Relaxed structures from a DFT study of HfCl4 adsorbed on amorphous SiO2 with 4.1 OH per nm²

They can include metastable forms and reference structures, such as a clean host or a free molecule. Learned potentials proposed many of the starting structures, and made any amorphous part.

A slab (Cl4H12HfO60Si29), relaxed in r2SCAN+rVV10 with the first 34 atoms held:
106
Lattice="12.0481 0 0 -0.1842 12.0409 0 0 0 32" pbc="T T F"
H 6.495 8.504 5
H 1.397 2.37 5.221
H 5.891 4.253 5.189
H 11.44 11.547 5.236
O 0.269 11.591 5.618
O 0.771 2.226 5.933
O 8.161 3.645 6.092
H 10.633 4.226 6.212
Si 6.606 3.958 6.436
Si 6.571 8.685 6.449
Si 0.771 0.764 6.654
O 7.192 10.182 6.744
H 2.94 4.14 6.884
Si 9.444 3.98 7.027
O 5.941 2.668 7.147
O 7.549 7.546 7.092
O 5.076 8.57 7.086
O 2.237 0.405 7.21
O 6.488 5.182 7.481
O 9.145 0.083 7.704
O 11.695 0.874 7.784
O 9.067 5.368 7.81
O 3.884 10.753 7.875
O 9.703 2.679 7.951
Si 7.654 6.183 7.968
Si 7.948 10.878 8
Si 3.326 0.06 8.346
Si 10.2 1.178 8.301
Si 4.285 9.267 8.312
O 8.806 9.659 8.647
O 2.967 8.441 8.835
O 6.863 11.426 9.101
O 5.329 9.28 9.562
O 2.308 11.819 9.685
Si 3.015 4.3 8.331
O 2.995 5.894 8.466
O 4.47 1.167 8.662
Si 5.362 2.519 8.667
O 4.391 3.758 8.982
O 1.818 3.582 9.155
O 7.33 6.413 9.537
Si 2.843 7.023 9.583
O 6.53 2.626 9.806
O 10.355 1.095 9.901
Si 9.207 9.484 10.212
O 1.407 6.788 10.304
O 11.742 3.281 10.537
O 10.691 10.009 10.491
O 4.137 7.033 10.572
O 9.055 3.193 10.743
Si 1.311 3.313 10.673
O 9.015 7.969 10.713
Si 7.115 11.495 10.704
Si 10.465 2.374 10.899
Si 7.666 7.097 10.949
Si 4.963 8.397 10.915
O 7.973 0.869 11.033
Si 7.629 2.443 10.983
Si 2.021 0.283 11.145
O 8.184 10.365 11.102
O 1.953 1.914 11.22
O 0.347 11.78 11.386
O 6.423 8.005 11.478
O 1.701 4.57 11.646
O 5.882 11.348 11.744
Si 1.182 6.114 11.774
Si 11.439 10.567 11.812
O 3.994 9.26 11.87
O 7.978 6.074 12.166
O 2.789 11.627 12.259
O 10.717 1.846 12.395
O 11.713 6.112 12.382
O 0.215 9.299 12.365
O 7.193 2.775 12.513
O 1.95 7.181 12.739
O 10.37 11.221 12.869
Si 3.371 10.279 12.965
Si 1.161 8.457 13.392
Si 5.946 11.31 13.392
Si 10.358 0.692 13.463
Cl 4.909 5.548 13.672
Si 8.217 6.511 13.705
H 8.049 10.569 13.673
O 8.799 0.951 13.832
Si 7.444 1.847 13.834
Si 11.255 6.534 13.9
O 9.719 7.045 13.865
O 2.265 9.524 13.876
O 7.145 10.309 13.892
O 4.574 10.706 13.945
O 6.256 0.768 13.966
H 7.134 8.598 14.123
O 7.142 7.622 14.268
O 0.126 7.774 14.444
O 11.324 0.769 14.748
H 7.806 4.389 14.76
O 11.4 5.212 14.824
O 7.793 5.384 14.794
O 7.51 2.853 15.105
H 11.44 1.604 15.206
H 6.742 3.001 15.688
Hf 5.895 6.378 15.723
H 11.388 5.328 15.777
Cl 4.178 7.889 16.158
Cl 5.426 4.359 16.893
Cl 7.43 7.222 17.335

A slab (Cl4H12HfO60Si29), relaxed in r2SCAN+rVV10 with the first 34 atoms held:
106
Lattice="12.0481 0 0 -0.1842 12.0409 0 0 0 32" pbc="T T F"
H 6.495 8.504 5
H 1.397 2.37 5.221
H 5.891 4.253 5.189
H 11.44 11.547 5.236
O 0.269 11.591 5.618
O 0.771 2.226 5.933
O 8.161 3.645 6.092
H 10.633 4.226 6.212
Si 6.606 3.958 6.436
Si 6.571 8.685 6.449
Si 0.771 0.764 6.654
O 7.192 10.182 6.744
H 2.94 4.14 6.884
Si 9.444 3.98 7.027
O 5.941 2.668 7.147
O 7.549 7.546 7.092
O 5.076 8.57 7.086
O 2.237 0.405 7.21
O 6.488 5.182 7.481
O 9.145 0.083 7.704
O 11.695 0.874 7.784
O 9.067 5.368 7.81
O 3.884 10.753 7.875
O 9.703 2.679 7.951
Si 7.654 6.183 7.968
Si 7.948 10.878 8
Si 3.326 0.06 8.346
Si 10.2 1.178 8.301
Si 4.285 9.267 8.312
O 8.806 9.659 8.647
O 2.967 8.441 8.835
O 6.863 11.426 9.101
O 5.329 9.28 9.562
O 2.308 11.819 9.685
Si 3.015 4.299 8.331
O 2.999 5.894 8.464
O 4.471 1.167 8.662
Si 5.362 2.519 8.667
O 4.391 3.757 8.983
O 1.817 3.585 9.156
O 7.331 6.413 9.537
Si 2.844 7.022 9.58
O 6.532 2.627 9.804
O 10.356 1.095 9.901
Si 9.204 9.485 10.213
O 1.407 6.791 10.298
O 11.742 3.28 10.538
O 10.686 10.015 10.493
O 4.137 7.032 10.572
O 9.058 3.192 10.749
Si 1.311 3.315 10.675
O 9.014 7.97 10.713
Si 7.112 11.497 10.704
Si 10.467 2.371 10.903
Si 7.666 7.096 10.95
Si 4.963 8.396 10.915
O 7.976 0.869 11.027
Si 7.63 2.442 10.982
Si 2.02 0.285 11.145
O 8.178 10.364 11.104
O 1.955 1.915 11.218
O 0.346 11.782 11.389
O 6.423 8.004 11.478
O 1.696 4.575 11.645
O 5.878 11.357 11.743
Si 1.179 6.119 11.768
Si 11.437 10.57 11.813
O 3.995 9.26 11.871
O 7.979 6.074 12.167
O 2.787 11.627 12.259
O 10.723 1.84 12.396
O 11.706 6.135 12.365
O 0.214 9.301 12.365
O 7.188 2.77 12.511
O 1.951 7.182 12.733
O 10.372 11.219 12.882
Si 3.369 10.279 12.964
Si 1.16 8.454 13.387
Si 5.94 11.314 13.39
Si 10.351 0.702 13.468
H 8.037 10.549 13.597
Cl 4.913 5.541 13.687
Si 8.22 6.516 13.704
O 8.783 0.93 13.816
Si 7.439 1.843 13.833
Si 11.248 6.537 13.89
O 9.716 7.067 13.86
O 2.261 9.525 13.876
O 7.144 10.312 13.88
O 4.571 10.706 13.946
O 6.246 0.77 13.972
H 7.128 8.599 14.119
O 7.139 7.623 14.265
O 0.125 7.774 14.441
O 11.306 0.946 14.741
H 7.821 4.394 14.761
O 11.384 5.198 14.776
O 7.804 5.389 14.797
O 7.513 2.852 15.101
H 11.33 0.318 15.463
H 6.748 3.002 15.687
H 11.32 5.239 15.732
Hf 5.905 6.38 15.73
Cl 4.188 7.892 16.166
Cl 5.451 4.369 16.916
Cl 7.447 7.247 17.327

A slab (Cl4H12HfO60Si29), relaxed in r2SCAN+rVV10 with the first 34 atoms held:
106
Lattice="12.0481 0 0 -0.1842 12.0409 0 0 0 32" pbc="T T F"
H 6.495 8.504 5
H 1.397 2.37 5.221
H 5.891 4.253 5.189
H 11.44 11.547 5.236
O 0.269 11.591 5.618
O 0.771 2.226 5.933
O 8.161 3.645 6.092
H 10.633 4.226 6.212
Si 6.606 3.958 6.436
Si 6.571 8.685 6.449
Si 0.771 0.764 6.654
O 7.192 10.182 6.744
H 2.94 4.14 6.884
Si 9.444 3.98 7.027
O 5.941 2.668 7.147
O 7.549 7.546 7.092
O 5.076 8.57 7.086
O 2.237 0.405 7.21
O 6.488 5.182 7.481
O 9.145 0.083 7.704
O 11.695 0.874 7.784
O 9.067 5.368 7.81
O 3.884 10.753 7.875
O 9.703 2.679 7.951
Si 7.654 6.183 7.968
Si 7.948 10.878 8
Si 3.326 0.06 8.346
Si 10.2 1.178 8.301
Si 4.285 9.267 8.312
O 8.806 9.659 8.647
O 2.967 8.441 8.835
O 6.863 11.426 9.101
O 5.329 9.28 9.562
O 2.308 11.819 9.685
Si 3.016 4.297 8.331
O 3.01 5.892 8.465
O 4.472 1.164 8.661
Si 5.365 2.515 8.668
O 4.387 3.749 8.989
O 1.81 3.591 9.154
O 7.31 6.423 9.53
Si 2.846 7.022 9.576
O 6.527 2.618 9.815
O 10.345 1.089 9.902
Si 9.197 9.463 10.213
O 1.4 6.8 10.277
O 11.733 3.268 10.544
O 10.684 9.986 10.486
O 4.13 7.031 10.58
Si 1.3 3.315 10.669
O 8.994 7.952 10.712
Si 7.108 11.482 10.703
O 9.049 3.176 10.763
Si 10.459 2.357 10.913
Si 4.96 8.401 10.914
Si 7.622 2.431 10.998
Si 7.649 7.074 10.964
Si 2.006 0.286 11.139
O 7.961 0.854 11.052
O 8.179 10.354 11.104
O 1.958 1.921 11.216
O 0.322 11.801 11.354
O 6.405 7.995 11.496
O 1.678 4.585 11.636
Si 1.149 6.133 11.741
O 5.863 11.316 11.723
Si 11.437 10.57 11.79
O 3.972 9.261 11.855
O 7.92 6.014 12.143
O 11.688 6.175 12.328
O 0.273 9.329 12.319
O 2.75 11.62 12.27
O 10.721 1.823 12.405
O 7.171 2.756 12.526
O 1.954 7.159 12.727
O 10.363 11.204 12.854
Si 3.356 10.273 12.96
Cl 4.745 4.806 13.393
Si 1.162 8.454 13.364
Si 5.946 11.255 13.371
Si 10.344 0.667 13.469
H 7.99 10.328 13.451
Si 8.248 6.376 13.713
O 9.669 7.174 13.718
Si 7.417 1.814 13.839
Si 11.174 6.606 13.844
O 6.242 0.719 13.94
O 8.797 0.968 13.855
O 2.283 9.486 13.89
O 7.121 10.245 13.862
O 4.558 10.692 13.94
H 6.989 8.195 14.19
O 7.087 7.256 14.4
O 0.105 7.799 14.396
Cl 1.737 2.889 14.578
O 8.54 5.035 14.558
O 11.306 0.716 14.76
H 7.91 4.327 14.786
O 11.265 5.346 14.849
H 10.393 4.947 15.003
O 7.352 2.779 15.145
H 11.475 1.557 15.19
Hf 3.403 4.351 15.196
H 6.579 2.719 15.722
Cl 2.555 6.272 16.108
Cl 4.662 3.28 16.834
